Relaxed structures from a DFT study of C on O's site next to interstitial Cu in HfO2 (P21/c); at a 4-fold site of O

They can include metastable forms, forms that only their symmetry keeps from distorting, and reference structures, such as a clean host or a free molecule. Many lattices were held, and may come from another functional. Learned potentials proposed many of the starting structures, and made any amorphous part.

A supercell with the defect (1 C, 1 Cu, 32 Hf and 63 O atoms, net moment 1 μB), relaxed in r2SCAN:
97
Lattice="1.7293 0 -10.4475 9.3624 0 5.2101 -5.1136 -10.3633 0.0068" pbc="T T T"
O -1.357 -8.594 -9.592
Hf 0.432 -2.345 -9.361
Hf -2.572 -10.072 -8.809
O -0.756 -6.029 -8.652
O 4.349 -0.844 -8.646
O 1.044 -9.025 -7.95
O 1.062 -3.837 -7.948
O 1.543 -6.515 -7.733
O 1.525 -1.32 -7.667
O 3.361 -4.307 -7.041
O -1.761 -9.496 -6.932
Hf -0.021 -5.391 -6.757
Hf 5.076 -5.384 -6.759
Hf 5.088 -0.217 -6.756
Hf 2.188 -7.977 -6.315
Hf 2.185 -2.804 -6.314
Hf 7.308 -2.805 -6.317
O -1.2 -6.898 -6.032
O 3.892 -6.871 -6.035
O 3.92 -1.739 -6.048
O 0.623 -9.098 -5.342
O 5.624 -9 -5.314
O 0.616 -3.921 -5.338
O 5.719 -3.913 -5.345
O 1.109 -6.429 -5.124
O 6.228 -6.407 -5.129
O 1.111 -1.25 -5.121
O 6.225 -1.244 -5.137
O -2.192 -8.611 -4.379
O 2.913 -8.6 -4.401
O 2.918 -3.441 -4.403
O 8.036 -3.446 -4.436
Hf 4.658 -2.38 -4.158
Hf -0.451 -7.556 -4.146
Hf 4.648 -7.53 -4.136
Hf -0.46 -2.382 -4.146
Hf -3.347 -10.155 -3.731
Hf 1.786 -10.142 -3.726
Hf 1.758 -4.976 -3.711
Hf 6.879 -4.946 -3.714
O 3.519 -0.834 -3.451
O -1.643 -6.057 -3.426
O 3.485 -6.02 -3.438
O 8.603 -0.848 -3.425
O 0.207 -9.039 -2.738
O 5.243 -8.978 -2.662
O 0.161 -3.887 -2.734
O 5.298 -3.845 -2.726
O 0.693 -1.388 -2.584
O 0.673 -6.539 -2.512
O 5.806 -6.503 -2.509
O 5.846 -1.357 -2.537
O -2.528 -9.463 -1.8
O 2.469 -9.524 -1.787
O 2.488 -4.397 -1.806
O 7.617 -4.316 -1.813
Hf 4.37 -0.222 -1.583
Hf -0.914 -5.441 -1.53
Hf 4.231 -5.402 -1.535
Hf 9.314 -0.218 -1.513
Hf 1.337 -7.983 -1.081
Hf 6.425 -7.961 -1.063
Hf 1.258 -2.917 -1.132
Hf 6.438 -2.829 -1.09
O 3.15 -1.818 -0.918
O -2.084 -6.927 -0.803
O 3.074 -6.938 -0.819
O 8.155 -1.738 -0.814
Cu 1.808 -0.389 -0.657
O -0.232 -9.123 -0.114
O 4.865 -9.114 -0.086
O -0.269 -4.003 -0.115
O 4.869 -3.937 -0.113
O 0.249 -6.471 0.106
O 5.359 -6.441 0.114
O 5.378 -1.261 0.093
C 0.354 -1.242 0.126
O 2.072 -8.637 0.822
O 2.07 -3.472 0.778
O 7.173 -3.464 0.805
Hf -1.328 -7.559 1.092
Hf 3.791 -7.561 1.094
Hf 3.784 -2.379 1.082
Hf 0.889 -10.149 1.529
Hf 0.884 -4.971 1.517
Hf 6 -4.966 1.522
O 2.615 -6.045 1.789
O 7.732 -0.86 1.791
O 4.476 -9.042 2.515
O 4.428 -3.839 2.488
O 4.913 -6.521 2.722
O 4.934 -1.336 2.702
O 1.625 -9.486 3.423
O 6.737 -4.331 3.413
Hf 8.465 -0.206 3.683
Hf 5.523 -7.967 4.161
O 7.276 -1.704 4.398

A supercell with the defect (1 C, 1 Cu, 32 Hf and 63 O atoms, net moment 1 μB), relaxed in HSE06:
97
Lattice="1.7293 0 -10.4475 9.3624 0 5.2101 -5.1136 -10.3633 0.0068" pbc="T T T"
O -1.349 -8.614 -9.61
Hf 0.425 -2.343 -9.356
Hf -2.572 -10.072 -8.804
O -0.768 -6.048 -8.633
O 4.339 -0.858 -8.633
O 1.055 -9.026 -7.958
O 1.072 -3.839 -7.956
O 1.532 -6.512 -7.725
O 1.514 -1.317 -7.657
O 3.371 -4.291 -7.059
O -1.749 -9.478 -6.948
Hf -0.025 -5.392 -6.755
Hf 5.071 -5.382 -6.759
Hf 5.085 -0.217 -6.758
Hf 2.193 -7.977 -6.315
Hf 2.19 -2.804 -6.314
Hf 7.314 -2.805 -6.319
O -1.211 -6.88 -6.012
O 3.883 -6.855 -6.019
O 3.911 -1.723 -6.033
O 5.73 -3.909 -5.354
O 0.634 -9.096 -5.35
O 5.636 -8.999 -5.318
O 0.627 -3.919 -5.346
O 1.099 -6.431 -5.116
O 6.217 -6.408 -5.122
O 1.101 -1.251 -5.113
O 6.216 -1.245 -5.13
O 8.047 -3.464 -4.456
O -2.183 -8.627 -4.395
O 2.924 -8.617 -4.42
O 2.93 -3.458 -4.423
Hf 4.655 -2.379 -4.16
Hf -0.455 -7.556 -4.145
Hf 4.645 -7.532 -4.139
Hf -0.462 -2.381 -4.146
Hf -3.344 -10.154 -3.728
Hf 1.79 -10.141 -3.726
Hf 1.764 -4.976 -3.711
Hf 6.883 -4.946 -3.713
O -1.653 -6.073 -3.409
O 3.474 -6.04 -3.42
O 8.594 -0.862 -3.407
O 3.509 -0.848 -3.437
O 0.215 -9.045 -2.745
O 5.253 -8.979 -2.664
O 0.174 -3.888 -2.741
O 5.309 -3.847 -2.735
O 0.681 -1.386 -2.578
O 0.662 -6.54 -2.504
O 5.795 -6.501 -2.502
O 5.836 -1.355 -2.531
O 2.48 -9.507 -1.804
O -2.526 -9.448 -1.814
O 2.499 -4.38 -1.825
O 7.629 -4.299 -1.831
Hf 4.363 -0.224 -1.586
Hf -0.917 -5.441 -1.53
Hf 4.225 -5.403 -1.536
Hf 9.309 -0.218 -1.509
Hf 1.34 -7.984 -1.079
Hf 6.428 -7.96 -1.06
Hf 1.262 -2.916 -1.131
Hf 6.442 -2.83 -1.09
O 3.151 -1.815 -0.907
O -2.096 -6.908 -0.783
O 3.061 -6.92 -0.8
O 8.144 -1.721 -0.795
Cu 1.811 -0.377 -0.656
O -0.223 -9.123 -0.122
O 4.875 -9.113 -0.089
O -0.254 -4.006 -0.125
O 4.882 -3.939 -0.121
O 0.238 -6.476 0.115
O 5.348 -6.445 0.122
O 5.369 -1.262 0.099
C 0.348 -1.244 0.134
O 2.081 -8.653 0.805
O 2.078 -3.486 0.763
O 7.186 -3.481 0.786
Hf -1.334 -7.559 1.093
Hf 3.785 -7.56 1.095
Hf 3.778 -2.379 1.079
Hf 0.892 -10.15 1.527
Hf 0.888 -4.97 1.516
Hf 6.005 -4.964 1.52
O 2.604 -6.06 1.806
O 7.722 -0.876 1.808
O 4.482 -9.042 2.512
O 4.439 -3.841 2.478
O 4.902 -6.518 2.729
O 4.924 -1.334 2.707
O 1.635 -9.472 3.406
O 6.748 -4.313 3.394
Hf 8.461 -0.206 3.68
Hf 5.525 -7.962 4.161
O 7.27 -1.689 4.417

A supercell with the defect (1 C, 1 Cu, 32 Hf and 63 O atoms, net moment 1 μB), relaxed in PBEsol:
97
Lattice="1.7293 0 -10.4475 9.3624 0 5.2101 -5.1136 -10.3633 0.0068" pbc="T T T"
O -1.354 -8.596 -9.593
Hf 0.441 -2.337 -9.365
Hf -2.575 -10.068 -8.812
O -0.758 -6.031 -8.651
O 4.345 -0.843 -8.645
O 1.046 -9.024 -7.947
O 1.063 -3.836 -7.947
O 1.544 -6.516 -7.735
O 1.526 -1.322 -7.672
O 3.364 -4.307 -7.043
O -1.759 -9.496 -6.934
Hf -0.018 -5.396 -6.757
Hf 5.079 -5.389 -6.757
Hf 5.089 -0.22 -6.755
Hf 2.188 -7.982 -6.315
Hf 2.184 -2.81 -6.315
Hf 7.307 -2.81 -6.316
O -1.202 -6.897 -6.03
O 3.891 -6.871 -6.033
O 3.918 -1.739 -6.047
O 0.623 -9.098 -5.34
O 5.622 -9.004 -5.308
O 0.617 -3.922 -5.338
O 5.721 -3.914 -5.342
O 1.108 -6.427 -5.126
O 6.228 -6.408 -5.13
O 1.111 -1.25 -5.125
O 6.225 -1.244 -5.137
O -2.19 -8.613 -4.379
O 2.915 -8.598 -4.401
O 2.92 -3.442 -4.407
O 8.042 -3.446 -4.437
Hf 4.66 -2.374 -4.157
Hf -0.449 -7.551 -4.145
Hf 4.651 -7.525 -4.134
Hf -0.461 -2.379 -4.149
Hf -3.351 -10.152 -3.731
Hf 1.785 -10.137 -3.727
Hf 1.755 -4.97 -3.712
Hf 6.879 -4.94 -3.714
O -1.647 -6.059 -3.424
O 3.482 -6.019 -3.436
O 3.516 -0.835 -3.447
O 8.604 -0.846 -3.426
O 0.207 -9.038 -2.736
O 5.241 -8.976 -2.658
O 0.159 -3.887 -2.735
O 5.298 -3.845 -2.725
O 0.692 -1.39 -2.588
O 0.672 -6.54 -2.514
O 5.805 -6.503 -2.51
O 5.846 -1.359 -2.539
O -2.524 -9.461 -1.801
O 2.47 -9.526 -1.788
O 2.489 -4.394 -1.807
O 7.62 -4.316 -1.815
Hf 4.373 -0.225 -1.581
Hf -0.913 -5.447 -1.529
Hf 4.232 -5.407 -1.534
Hf 9.316 -0.223 -1.514
Hf 1.335 -7.988 -1.081
Hf 6.423 -7.967 -1.064
Hf 1.252 -2.919 -1.134
Hf 6.434 -2.835 -1.092
O 3.147 -1.818 -0.918
O -2.087 -6.929 -0.801
O 3.071 -6.938 -0.817
O 8.151 -1.737 -0.814
Cu 1.814 -0.392 -0.665
O -0.23 -9.123 -0.111
O 4.865 -9.115 -0.084
O -0.271 -4 -0.115
O 4.865 -3.937 -0.111
O 0.248 -6.468 0.104
O 5.357 -6.44 0.113
O 5.375 -1.261 0.093
C 0.36 -1.237 0.12
O 2.074 -8.637 0.821
O 2.069 -3.467 0.778
O 7.174 -3.467 0.802
Hf -1.325 -7.554 1.093
Hf 3.792 -7.557 1.095
Hf 3.785 -2.373 1.086
Hf 0.888 -10.145 1.531
Hf 0.883 -4.965 1.517
Hf 5.997 -4.962 1.522
O 2.614 -6.043 1.79
O 7.73 -0.863 1.793
O 4.477 -9.042 2.517
O 4.428 -3.838 2.49
O 4.912 -6.523 2.722
O 4.932 -1.337 2.701
O 1.629 -9.487 3.423
O 6.738 -4.331 3.412
Hf 8.474 -0.213 3.685
Hf 5.519 -7.975 4.164
O 7.274 -1.702 4.4

A supercell with the defect (1 C, 1 Cu, 32 Hf and 63 O atoms, net moment 1 μB), relaxed in RPBE:
97
Lattice="1.7293 0 -10.4475 9.3624 0 5.2101 -5.1136 -10.3633 0.0068" pbc="T T T"
O -1.378 -8.566 -9.557
Hf 0.443 -2.345 -9.367
Hf -2.591 -10.075 -8.804
O -0.733 -5.996 -8.687
O 4.362 -0.812 -8.674
O 1.03 -9.023 -7.94
O 1.047 -3.834 -7.939
O 1.56 -6.522 -7.746
O 1.536 -1.328 -7.676
O 3.335 -4.348 -7.004
O -1.791 -9.537 -6.896
Hf -0.015 -5.393 -6.76
Hf 5.08 -5.386 -6.76
Hf 5.087 -0.217 -6.757
Hf 2.185 -7.981 -6.316
Hf 2.181 -2.807 -6.31
Hf 7.302 -2.806 -6.315
O -1.176 -6.935 -6.071
O 3.918 -6.912 -6.074
O 3.943 -1.78 -6.084
O 0.609 -9.103 -5.336
O 5.609 -9.019 -5.299
O 0.6 -3.928 -5.328
O 5.704 -3.922 -5.333
O 1.124 -6.424 -5.136
O 6.24 -6.407 -5.137
O 1.124 -1.247 -5.131
O 6.239 -1.241 -5.148
O -2.213 -8.577 -4.354
O 2.885 -8.558 -4.361
O 2.89 -3.402 -4.363
O 8.013 -3.407 -4.4
Hf -0.448 -7.555 -4.151
Hf 4.66 -2.382 -4.159
Hf 4.647 -7.526 -4.133
Hf -0.46 -2.382 -4.148
Hf -3.347 -10.153 -3.731
Hf 1.785 -10.143 -3.729
Hf 1.75 -4.975 -3.709
Hf 6.877 -4.946 -3.712
O -1.623 -6.022 -3.46
O 3.511 -5.972 -3.477
O 3.544 -0.8 -3.489
O 8.63 -0.809 -3.462
O 0.201 -9.029 -2.735
O 0.14 -3.879 -2.726
O 5.281 -3.842 -2.715
O 5.218 -8.972 -2.648
O 0.711 -1.389 -2.591
O 5.864 -1.365 -2.552
O 0.687 -6.541 -2.524
O 5.819 -6.507 -2.519
O -2.51 -9.451 -1.8
O 2.455 -4.442 -1.762
O 7.593 -4.356 -1.777
O 2.437 -9.572 -1.745
Hf 4.383 -0.22 -1.591
Hf -0.911 -5.439 -1.53
Hf 4.232 -5.401 -1.534
Hf 9.313 -0.221 -1.511
Hf 1.336 -7.981 -1.082
Hf 6.421 -7.961 -1.064
Hf 1.254 -2.908 -1.133
Hf 6.432 -2.832 -1.09
O 3.171 -1.851 -0.961
O 3.103 -6.983 -0.86
O 8.178 -1.779 -0.851
O -2.068 -6.953 -0.828
Cu 1.846 -0.383 -0.63
O -0.245 -9.124 -0.105
O 4.849 -9.12 -0.074
O -0.288 -3.999 -0.105
O 4.849 -3.94 -0.102
O 0.264 -6.462 0.094
O 5.371 -6.434 0.105
O 5.391 -1.256 0.083
C 0.364 -1.242 0.123
O 2.046 -3.431 0.813
O 7.146 -3.427 0.841
O 2.047 -8.596 0.861
Hf -1.324 -7.56 1.089
Hf 3.795 -7.563 1.095
Hf 3.786 -2.374 1.082
Hf 0.888 -10.149 1.531
Hf 0.882 -4.97 1.516
Hf 5.994 -4.965 1.526
O 2.642 -6.004 1.748
O 7.758 -0.823 1.755
O 4.466 -9.04 2.53
O 4.41 -3.832 2.499
O 4.928 -6.527 2.714
O 4.946 -1.34 2.69
O 6.711 -4.366 3.448
O 1.602 -9.529 3.463
Hf 8.477 -0.213 3.689
Hf 5.521 -7.97 4.166
O 7.301 -1.745 4.359
